Relaxed surfaces of La5Pt4 (C2/m)

Miller indices refer to the conventional cell with roughly a = 14.0 Å, b = 4.2 Å, c = 10.3 Å, beta = 119.7°. A slab's termination, or an adsorbate's site, needn't be the most stable one. Unless it was free, the lattice is the bulk crystal's, which may come from another functional.

A (001) slab (10 La and 8 Pt atoms), relaxed in r2SCAN:
18
Lattice="4.2777 0 0 -2.1389 7.0284 0 0 0 31.7933" pbc="T T F"
La -0.004 6.631 8.003
Pt -0.004 1.312 8.686
La 2.135 3.185 9.675
Pt -0.003 5.113 10.414
La -0.003 0.009 11.353
Pt 2.136 1.93 12.359
La -0.003 3.841 13.134
Pt 2.136 5.72 14.114
La 2.138 0.517 14.96
La 2.14 4.659 16.833
Pt 0.002 6.484 17.679
La 0.003 1.335 18.659
Pt 2.142 3.246 19.434
La 0.003 5.167 20.441
Pt 0.003 0.063 21.379
La 2.143 1.991 22.118
Pt 0.004 3.864 23.108
La 2.143 5.573 23.791

A (101) slab (20 La and 16 Pt atoms), relaxed in r2SCAN:
36
Lattice="4.2777 0 0 0 21.2498 0 0 0 24.7675" pbc="T T F"
Pt 2.139 2.212 7.903
Pt 2.139 6.444 7.89
La 0 12.709 7.851
La 0 0.316 8.003
La 0 4.367 7.981
La 0 8.566 8.034
Pt 2.139 10.7 8.028
Pt 2.139 14.761 8.019
La 0 16.682 8.04
La 2.139 6.385 10.739
Pt 0 0.005 10.839
La 2.139 2.148 10.834
Pt 0 4.309 10.914
Pt 0 8.507 10.947
La 2.139 10.534 10.879
La 2.139 15.042 10.905
Pt 0 17.062 10.856
La 2.139 19.195 10.897
Pt 2.139 10.713 13.82
La 0 0.025 13.87
Pt 2.139 2.157 13.911
La 0 4.178 13.862
La 0 8.686 13.889
Pt 2.139 14.911 13.853
La 0 17.072 13.933
Pt 2.139 19.215 13.928
La 0 12.835 14.029
La 2.139 2.538 16.728
Pt 0 4.459 16.748
Pt 0 8.52 16.74
La 2.139 10.653 16.734
La 2.139 14.853 16.787
La 2.139 18.904 16.765
La 2.139 6.51 16.916
Pt 0 12.775 16.877
Pt 0 17.008 16.864

A (31-2) slab (20 La and 16 Pt atoms), relaxed in r2SCAN:
36
Lattice="9.4685 0 0 -0.0745 9.5166 0 0 0 24.9264" pbc="T T F"
La 3.687 7.84 7.919
Pt 2.842 1.02 7.977
Pt 8.441 2.874 7.982
Pt 1.014 6.682 8.022
Pt 6.515 8.478 8.031
La 5.707 1.721 8.105
La 1.71 3.8 8.053
La 7.694 5.754 8.103
La -0.067 9.514 8.073
La 2.811 1.076 10.852
La 8.494 2.858 10.9
La 0.888 6.676 10.915
La 6.62 8.543 10.929
Pt 0.055 0.008 10.991
Pt 5.638 1.859 10.994
Pt 1.9 3.856 10.957
La 4.73 4.667 11.02
Pt 7.51 5.715 10.965
La 1.839 3.963 13.906
Pt 0.932 6.771 13.932
Pt 6.514 8.622 13.936
La 9.418 0.087 13.998
La 5.682 1.954 14.012
Pt 8.529 2.915 13.961
Pt 4.67 4.775 13.969
La 7.544 5.772 14.026
La 3.758 7.555 14.074
La 8.344 2.876 16.823
La 0.863 6.909 16.821
Pt 0.055 0.152 16.895
Pt 5.555 1.948 16.904
La 4.859 4.83 16.873
Pt 7.598 5.756 16.945
Pt 3.727 7.61 16.95
La 6.562 8.632 16.854
La 2.883 0.79 17.007

A (201) slab (15 La and 12 Pt atoms), relaxed in r2SCAN:
27
Lattice="4.2777 0 0 2.1389 15.1854 0 0 0 27.2468" pbc="T T F"
La 2.139 11.742 7.969
Pt 4.278 9.918 8.358
La 2.139 7.891 8.535
Pt 4.278 5.983 9.137
La 2.139 3.919 9.553
Pt 4.278 1.823 9.806
La 4.278 14.995 10.298
Pt 2.139 12.876 10.595
La 4.278 10.929 11.09
La 4.278 6.395 11.974
Pt 2.139 4.435 12.443
La 4.278 2.317 12.619
Pt 2.139 0.333 13.216
La 2.139 13.425 13.623
Pt 4.278 11.331 14.031
La 2.139 9.347 14.628
Pt 4.278 7.228 14.803
La 2.139 5.268 15.273
La 2.139 0.735 16.157
Pt 2.139 13.974 16.652
La 4.278 11.855 16.949
Pt 2.139 9.84 17.441
La 4.278 7.745 17.694
Pt 2.139 5.681 18.11
La 4.278 3.773 18.712
Pt 2.139 1.746 18.889
La 2.139 15.107 19.278

A (001) slab (5 La and 4 Pt atoms), relaxed in RPBE:
9
Lattice="4.3431 0 0 -2.1715 7.1382 0 0 0 22.8098" pbc="T T F"
La 0 6.722 8
Pt 0 1.314 8.662
La 2.172 3.243 9.656
Pt 0 5.185 10.424
La 0 0 11.405
Pt 2.172 1.953 12.386
La 0 3.895 13.154
Pt 2.172 5.824 14.148
La 2.172 0.416 14.81

A (001) slab with C added as an adsorbate (1 C, 10 La and 8 Pt atoms), relaxed in RPBE with the first 10 atoms held:
19
Lattice="2.1715 7.1382 0 -8.6861 0 0 0 0 22.8098" pbc="T T F"
La -4.343 6.722 6.75
La 0 6.722 6.75
Pt -4.343 1.314 7.412
Pt 0 1.314 7.412
La -6.515 3.243 8.406
La -2.172 3.243 8.406
Pt -4.343 5.185 9.174
Pt 0 5.185 9.174
La -4.343 0 10.155
La 0 0 10.155
Pt -6.507 1.97 11.046
Pt -2.117 1.896 11.181
La -4.277 3.771 11.81
La -0.032 3.827 12
C -0.253 1.357 12.532
Pt -2.245 5.852 12.857
Pt -6.49 5.216 13.393
La -6.955 0.432 13.507
La -1.98 0.211 13.684

A (001) slab with C added as an adsorbate (1 C, 10 La and 8 Pt atoms), relaxed in RPBE with the first 10 atoms held:
19
Lattice="2.1715 7.1382 0 -8.6861 0 0 0 0 22.8098" pbc="T T F"
La -4.343 6.722 6.75
La 0 6.722 6.75
Pt -4.343 1.314 7.412
Pt 0 1.314 7.412
La -6.515 3.243 8.406
La -2.172 3.243 8.406
Pt -4.343 5.185 9.174
Pt 0 5.185 9.174
La -4.343 0 10.155
La 0 0 10.155
Pt -6.525 2.054 11.002
Pt -2.18 1.921 11.152
La -0.078 3.942 12.005
La -4.3 3.956 12.056
C -6.54 3.377 13.041
Pt -6.503 5.715 13.028
Pt -2.21 6.051 12.996
La -2.037 0.364 13.592
La -6.534 0.969 13.606

A (001) slab with C added as an adsorbate (1 C, 10 La and 8 Pt atoms), relaxed in RPBE with the first 10 atoms held:
19
Lattice="2.1715 7.1382 0 -8.6861 0 0 0 0 22.8098" pbc="T T F"
La -4.343 6.722 6.75
La 0 6.722 6.75
Pt -4.343 1.314 7.412
Pt 0 1.314 7.412
La -6.515 3.243 8.406
La -2.172 3.243 8.406
Pt -4.343 5.185 9.174
Pt 0 5.185 9.174
La -4.343 0 10.155
La 0 0 10.155
Pt -6.514 1.92 10.953
Pt -2.184 1.998 11.155
La -4.381 3.969 12.058
La 0.014 3.977 12.051
C -6.53 3 12.844
Pt -6.511 5.966 12.997
Pt -2.172 6.004 13.029
La -2.13 0.514 13.586
La -6.522 0.751 13.701

A (001) slab (10 La and 8 Pt atoms), relaxed in RPBE with the first 10 atoms held:
18
Lattice="2.1715 7.1382 0 -8.6861 0 0 0 0 22.8098" pbc="T T F"
La -4.343 6.722 6.75
La 0 6.722 6.75
Pt -4.343 1.314 7.412
Pt 0 1.314 7.412
La -6.515 3.243 8.406
La -2.172 3.243 8.406
Pt -4.343 5.185 9.174
Pt 0 5.185 9.174
La -4.343 0 10.155
La 0 0 10.155
Pt -6.518 1.959 11.136
Pt -2.174 1.959 11.136
La -4.346 3.903 11.899
La -0.004 3.904 11.9
Pt -6.517 5.831 12.898
Pt -2.174 5.831 12.897
La -6.517 0.424 13.56
La -2.174 0.424 13.56

A (001) slab with CH3 added as an adsorbate (1 C, 3 H, 10 La and 8 Pt atoms), relaxed in RPBE with the first 10 atoms held:
22
Lattice="2.1715 7.1382 0 -8.6861 0 0 0 0 22.8098" pbc="T T F"
La -4.343 6.722 6.75
La 0 6.722 6.75
Pt -4.343 1.314 7.412
Pt 0 1.314 7.412
La -6.515 3.243 8.406
La -2.172 3.243 8.406
Pt -4.343 5.185 9.174
Pt 0 5.185 9.174
La -4.343 0 10.155
La 0 0 10.155
Pt -2.153 1.931 11.147
Pt -6.541 1.986 11.158
La -4.274 3.88 11.885
La -0.078 3.916 11.888
Pt -6.506 5.706 12.797
Pt -2.181 5.863 12.91
La -1.982 0.43 13.633
La -6.7 0.48 13.611
C 0.049 1.563 15.247
H -7.928 2.419 15.263
H -0.857 2.002 15.718
H -8.264 0.844 16.013

A (001) slab with CH3 added as an adsorbate (1 C, 3 H, 10 La and 8 Pt atoms), relaxed in RPBE with the first 10 atoms held:
22
Lattice="2.1715 7.1382 0 -8.6861 0 0 0 0 22.8098" pbc="T T F"
La -4.343 6.722 6.75
La 0 6.722 6.75
Pt -4.343 1.314 7.412
Pt 0 1.314 7.412
La -6.515 3.243 8.406
La -2.172 3.243 8.406
Pt -4.343 5.185 9.174
Pt 0 5.185 9.174
La -4.343 0 10.155
La 0 0 10.155
Pt -2.176 1.942 11.14
Pt -6.514 1.964 11.127
La -4.348 3.876 11.863
La -0.002 3.883 11.867
Pt -6.553 5.791 12.846
Pt -2.131 5.772 12.864
La -2.177 0.37 13.55
La -6.508 0.423 13.722
C -6.604 1.335 16.07
H -6.656 2.439 16.136
H -7.477 0.935 16.623
H -5.706 1.022 16.64
